Relaxed crystal structures

CsFeF3 (P63/mmc), relaxed in PBE:
{"group": "P6_3/mmc", "cell": {"a": 6.53, "c": 5.152}, "sites": [["Fe", "2a", 0, 0, 0], ["Cs", "2d", "1/3", "2/3", 0.75], ["F", "6h", 0.1459, 0.2918, 0.25]]}

NaFe2F6 (C2/m), relaxed in PBE:
{"group": "C2/m", "cell": {"a": 5.307, "b": 9.079, "c": 5.126, "beta": 88.86}, "sites": [["Na", "2a", 0, 0, 0], ["Fe", "4h", 0, 0.3435, 0.5], ["F", "4i", 0.3593, 0, 0.2648], ["F", "8j", 0.8151, 0.1781, 0.2945]]}

LiFe2F6 (C2/m), relaxed in PBE:
{"group": "C2/m", "cell": {"a": 5.171, "b": 8.9, "c": 4.669, "beta": 89.51}, "sites": [["Li", "2a", 0, 0, 0], ["Fe", "4h", 0, 0.3449, 0.5], ["F", "4i", 0.3325, 0, 0.246], ["F", "8j", 0.8208, 0.1716, 0.2742]]}

NaFeF3 (R-3), relaxed in PBE:
{"group": "R-3", "cell": {"a": 5.575, "c": 15.158}, "sites": [["Na", "6c", 0, 0, 0.3594], ["Fe", "6c", 0, 0, 0.1544], ["F", "18f", 0.3148, 0.0281, 0.2422]]}

CdFe2F6 (C2/m), relaxed in PBE:
{"group": "C2/m", "cell": {"a": 5.418, "b": 8.596, "c": 5.176, "beta": 87.12}, "sites": [["Cd", "2a", 0, 0, 0], ["Fe", "4h", 0, 0.3571, 0.5], ["F", "4i", 0.3401, 0, 0.2378], ["F", "8j", 0.8245, 0.175, 0.2856]]}

MgFe2F6 (C2/m), relaxed in PBE:
{"group": "C2/m", "cell": {"a": 5.268, "b": 8.443, "c": 4.743, "beta": 86.74}, "sites": [["Mg", "2a", 0, 0, 0], ["Fe", "4h", 0, 0.3561, 0.5], ["F", "4i", 0.313, 0, 0.227], ["F", "8j", 0.8369, 0.1666, 0.2632]]}

LiFeF3 (P-1), relaxed in PBE:
{"group": "P-1", "cell": {"a": 4.967, "b": 5.012, "c": 5.675, "alpha": 62.58, "beta": 110.68, "gamma": 115.33}, "sites": [["Li", "2i", 0.1143, 0.8366, 0.4106], ["Fe", "2i", 0.6386, 0.3651, 0.9783], ["F", "2i", 0.7519, 0.5428, 0.2819], ["F", "2i", 0.0525, 0.2459, 0.2359], ["F", "2i", 0.4172, 0.9281, 0.2247]]}
